Relaxed point defects in HgTe4Zn3 (P3m1)

Each is one defect in a periodic cell, named by the atoms that it adds and removes. Nearby atoms may have rearranged, and its site needn't be the most stable one. Unless it was free, the lattice is the bulk crystal's, which may come from another functional.

Zn in place of one Te atom (Hg7Te27Zn22, charge -1, atomic moments summing to 0.6 μB), relaxed in r2SCAN+rVV10:
56
Lattice="-8.7151 -7.5475 0 -10.8938 3.7737 0 0 0 -14.4446" pbc="T T T"
Hg -8.331 2.887 -14.408
Hg -8.053 -4.851 -14.324
Hg -16.188 -1.757 -14.224
Te -13.046 -5.032 -11.779
Te -2.195 -1.259 -11.756
Te -10.898 -1.263 -11.7
Te -6.533 -1.27 -11.744
Te -8.702 -5.048 -11.556
Te -15.219 -1.273 -11.581
Te -8.708 2.508 -11.594
Zn -6.49 1.245 -10.866
Zn -10.934 -6.313 -10.844
Zn -13.029 -2.566 -10.808
Zn -8.692 -2.496 -10.827
Zn -4.358 -2.492 -10.832
Zn -10.94 1.259 -10.845
Zn -17.39 -2.512 -10.703
Te -10.929 -6.314 -8.181
Te -8.726 -2.462 -8.174
Te -4.357 -2.507 -8.169
Te -10.937 1.24 -8.184
Te -6.489 1.236 -8.202
Te -17.452 -2.539 -8.092
Te -13.07 -2.533 -8.15
Zn -8.774 -5.007 -7.373
Zn -8.713 2.427 -7.368
Zn -15.252 -1.264 -7.31
Zn -6.526 -1.271 -7.26
Zn -13.067 -5.038 -7.238
Zn -10.922 -1.263 -7.235
Zn -2.186 -1.272 -7.235
Te -8.759 -4.975 -4.759
Te -8.689 2.44 -4.751
Te -15.298 -1.254 -4.688
Te -13.05 -5.012 -4.589
Te -6.535 -1.263 -4.604
Te -10.96 -1.239 -4.58
Te -2.188 -1.245 -4.578
Zn -17.507 -2.558 -3.961
Zn -8.743 -2.5 -3.768
Zn -6.522 1.264 -3.766
Zn -10.838 -6.248 -3.73
Zn -13.161 -2.484 -3.701
Zn -4.371 -2.533 -3.699
Zn -10.859 1.303 -3.734
Zn -17.796 -2.765 -1.672
Te -6.266 1.311 -1.151
Te -10.436 -6.23 -1.103
Te -4.377 -2.815 -1.081
Te -8.902 -2.463 -1.138
Te -13.499 -2.341 -1.067
Te -10.648 1.439 -1.105
Hg -12.655 -4.839 -0.209
Hg -6.525 -1.276 -0.187
Hg -2.243 -1.291 -0.211
Hg -11.191 -1.108 -0.075

Zn in place of one Te atom (Hg7Te27Zn22, charge -3, atomic moments summing to 0.6 μB), relaxed in r2SCAN+rVV10:
56
Lattice="-8.7151 -7.5475 0 -10.8938 3.7737 0 0 0 -14.4446" pbc="T T T"
Hg -5.884 -4.817 -14.11
Hg -18.553 -3.585 -13.866
Te -13.006 -5.076 -11.748
Te -8.674 -5.042 -11.684
Te -10.872 -1.274 -11.723
Te -6.495 -1.301 -11.693
Te -2.122 -1.271 -11.737
Te -15.216 -1.304 -11.58
Te -8.64 2.452 -11.527
Zn -10.811 -6.287 -10.839
Zn -13.005 -2.577 -10.841
Zn -8.698 -2.552 -10.838
Zn -4.302 -2.536 -10.835
Zn -10.856 1.243 -10.806
Zn -6.439 1.211 -10.809
Zn -17.432 -2.533 -10.706
Te -10.935 -6.322 -8.152
Te -8.735 -2.473 -8.156
Te -17.45 -2.518 -8.071
Te -13.09 -2.545 -8.142
Te -4.353 -2.512 -8.139
Te -10.932 1.218 -8.123
Te -6.508 1.221 -8.118
Zn -8.772 -5.014 -7.367
Zn -8.729 2.467 -7.305
Zn -13.078 -5.043 -7.197
Zn -15.259 -1.261 -7.249
Zn -10.938 -1.297 -7.202
Zn -6.532 -1.291 -7.21
Zn -2.184 -1.281 -7.202
Te -8.83 -4.947 -4.751
Te -8.762 2.542 -4.68
Te -13.119 -5.002 -4.553
Te -10.974 -1.257 -4.558
Te -6.556 -1.251 -4.554
Te -15.347 -1.237 -4.621
Te -2.174 -1.246 -4.553
Zn -10.912 -6.251 -3.703
Zn -8.764 -2.472 -3.653
Zn -6.593 1.281 -3.653
Zn -13.178 -2.475 -3.611
Zn -4.358 -2.507 -3.646
Zn -17.617 -2.405 -3.649
Zn -10.871 1.257 -3.648
Hg -16.512 -3.567 -1.561
Zn -7.756 -5.368 -1.397
Te -10.434 -6.134 -1.129
Te -8.717 -2.745 -1.062
Te -10.395 1.229 -1.082
Te -4.132 -2.693 -1.048
Te -13.579 -2.331 -1.021
Te -6.545 1.349 -1.027
Hg -12.836 -4.93 -0.295
Hg -1.879 -1.276 -0.267
Hg -11.089 -1.34 -0.242
Hg -6.426 -1.3 -0.222

Zn in place of one Te atom (Hg7Te27Zn22, charge -5, atomic moments summing to 0.5 μB), relaxed in r2SCAN+rVV10:
56
Lattice="-8.7151 -7.5475 0 -10.8938 3.7737 0 0 0 -14.4446" pbc="T T T"
Hg -8.05 -6.677 -14.011
Hg -15.832 -3.251 -13.785
Te -13.093 -4.997 -11.758
Te -10.954 -1.224 -11.733
Te -6.561 -1.217 -11.665
Te -2.198 -1.189 -11.73
Te -8.749 -4.935 -11.56
Te -15.275 -1.156 -11.585
Te -8.783 2.506 -11.579
Zn -6.55 1.316 -10.857
Zn -10.923 -6.226 -10.816
Zn -13.118 -2.487 -10.84
Zn -8.767 -2.408 -10.802
Zn -4.358 -2.424 -10.786
Zn -10.959 1.275 -10.819
Zn -17.454 -2.473 -10.745
Te -6.485 1.205 -8.165
Te -10.91 -6.282 -8.109
Te -17.454 -2.531 -8.093
Te -13.072 -2.525 -8.132
Te -8.734 -2.482 -8.108
Te -4.372 -2.493 -8.091
Te -10.998 1.24 -8.131
Zn -8.726 2.419 -7.422
Zn -15.262 -1.27 -7.256
Zn -13.081 -5.033 -7.201
Zn -8.734 -5.016 -7.221
Zn -10.913 -1.269 -7.187
Zn -6.549 -1.282 -7.161
Zn -2.218 -1.229 -7.158
Te -8.683 2.369 -4.841
Te -15.297 -1.316 -4.652
Te -8.658 -5.077 -4.61
Te -13.05 -5.038 -4.572
Te -10.851 -1.298 -4.559
Te -6.489 -1.353 -4.518
Te -2.146 -1.251 -4.523
Zn -6.541 1.207 -3.758
Zn -13.089 -2.477 -3.703
Zn -10.821 1.245 -3.695
Zn -10.841 -6.251 -3.619
Zn -17.435 -2.74 -3.553
Zn -4.281 -2.607 -3.598
Zn -8.687 -2.581 -3.541
Zn -17.352 -3.984 -1.459
Hg -6.5 -4.826 -1.381
Te -13.472 -2.071 -1.186
Te -6.848 1.416 -1.212
Te -10.521 1.503 -1.136
Te -10.672 -5.921 -1.044
Te -4.17 -2.813 -1.003
Te -8.739 -2.737 -0.954
Hg -13.162 -4.799 -0.536
Hg -10.942 -1.189 -0.368
Hg -2.115 -1.078 -0.388
Hg -6.36 -1.194 -0.244

One Zn vacancy (Hg14Te56Zn41, charge -2), relaxed in r2SCAN+rVV10:
111
Lattice="0 -15.095 0 -15.2514 3.7737 0 -6.5363 -3.7737 -14.4446" pbc="T T T"
Hg -15.284 -16.346 -14.426
Hg -19.606 -8.836 -14.421
Hg -21.779 -5.014 -14.441
Hg -8.694 -5.016 -14.422
Hg -6.546 -16.356 -14.273
Hg -17.444 -12.587 -14.275
Hg -19.617 -1.257 -14.273
Te -10.903 -16.341 -11.664
Te -13.06 -12.562 -11.663
Te -8.71 -12.57 -11.657
Te -15.239 -8.793 -11.664
Te -10.88 -8.783 -11.656
Te -6.526 -8.802 -11.656
Te -17.422 -5.038 -11.664
Te -13.061 -5.01 -11.653
Te -6.39 -16.429 -11.555
Te -17.568 -12.655 -11.556
Te -19.601 -8.837 -11.641
Te -8.684 -4.998 -11.638
Te -15.28 -1.233 -11.642
Te -19.599 -1.087 -11.554
Zn -6.557 -13.934 -10.851
Zn -15.315 -13.747 -10.864
Zn -17.387 -10.162 -10.855
Zn -6.43 -6.248 -10.861
Zn -17.527 -2.496 -10.855
Zn -8.645 -2.414 -10.859
Zn -10.891 -13.828 -10.818
Zn -8.699 -10.058 -10.819
Zn -13.061 -10.044 -10.817
Zn -19.602 -6.32 -10.833
Zn -15.239 -6.281 -10.818
Zn -10.856 -6.25 -10.821
Zn -13.097 -2.475 -10.823
Te -4.358 -2.52 -8.335
Te -6.54 -13.865 -8.176
Te -15.269 -13.831 -8.183
Te -10.9 -13.839 -8.165
Te -17.425 -10.089 -8.177
Te -13.071 -10.07 -8.164
Te -8.711 -10.067 -8.167
Te -4.356 -10.077 -8.175
Te -15.246 -6.294 -8.166
Te -10.89 -6.292 -8.169
Te -6.517 -6.282 -8.184
Te -17.447 -2.516 -8.178
Te -13.08 -2.508 -8.172
Te -8.707 -2.512 -8.181
Zn -17.531 -12.645 -7.318
Zn -13.104 -12.599 -7.294
Zn -8.699 -12.596 -7.316
Zn -4.359 -12.611 -7.331
Zn -15.272 -8.822 -7.304
Zn -10.893 -8.81 -7.295
Zn -6.528 -8.785 -7.324
Zn -17.436 -5.023 -7.315
Zn -13.068 -5.022 -7.312
Zn -8.695 -5.029 -7.331
Zn -4.358 -4.917 -7.322
Zn -10.881 -1.276 -7.311
Zn -6.443 -1.332 -7.32
Zn -15.279 -1.247 -7.324
Te -13.078 -12.566 -4.656
Te -8.715 -12.578 -4.668
Te -4.36 -12.576 -4.678
Te -15.253 -8.808 -4.665
Te -10.902 -8.806 -4.66
Te -6.544 -8.805 -4.674
Te -2.181 -8.807 -4.667
Te -13.077 -5.037 -4.667
Te -8.712 -5.028 -4.675
Te -4.357 -5.028 -4.664
Te -15.253 -1.257 -4.671
Te -10.896 -1.255 -4.664
Te -6.531 -1.258 -4.664
Te -2.175 -1.256 -4.659
Zn -6.532 -13.845 -3.814
Zn -2.187 -13.839 -3.802
Zn -8.722 -10.064 -3.795
Zn -4.363 -10.062 -3.813
Zn -15.259 -6.297 -3.791
Zn -10.888 -6.283 -3.803
Zn -6.528 -6.286 -3.815
Zn -2.185 -6.281 -3.813
Zn -13.075 -2.52 -3.811
Zn -8.705 -2.504 -3.818
Zn -4.351 -2.514 -3.809
Zn -15.258 1.259 -3.791
Zn -10.898 1.266 -3.804
Zn -13.082 -10.054 -3.742
Te -6.554 -13.823 -1.185
Te -2.148 -13.822 -1.181
Te -8.761 -10.051 -1.177
Te -4.364 -10.06 -1.184
Te -15.246 -6.332 -1.174
Te -10.9 -6.338 -1.182
Te -6.534 -6.287 -1.182
Te -2.174 -6.292 -1.182
Te -13.074 -2.54 -1.182
Te -8.716 -2.519 -1.185
Te -4.345 -2.502 -1.176
Te -15.223 1.277 -1.172
Te -10.935 1.282 -1.183
Te -13.081 -10.066 -1.14
Hg -4.347 -12.593 -0.008
Hg -6.567 -8.816 -0.005
Hg -2.163 -8.818 -0.001
Hg -8.742 -5.045 -0.006
Hg -4.352 -5.021 0
Hg -10.902 -1.238 -0.01
Hg -6.537 -1.25 -0.001
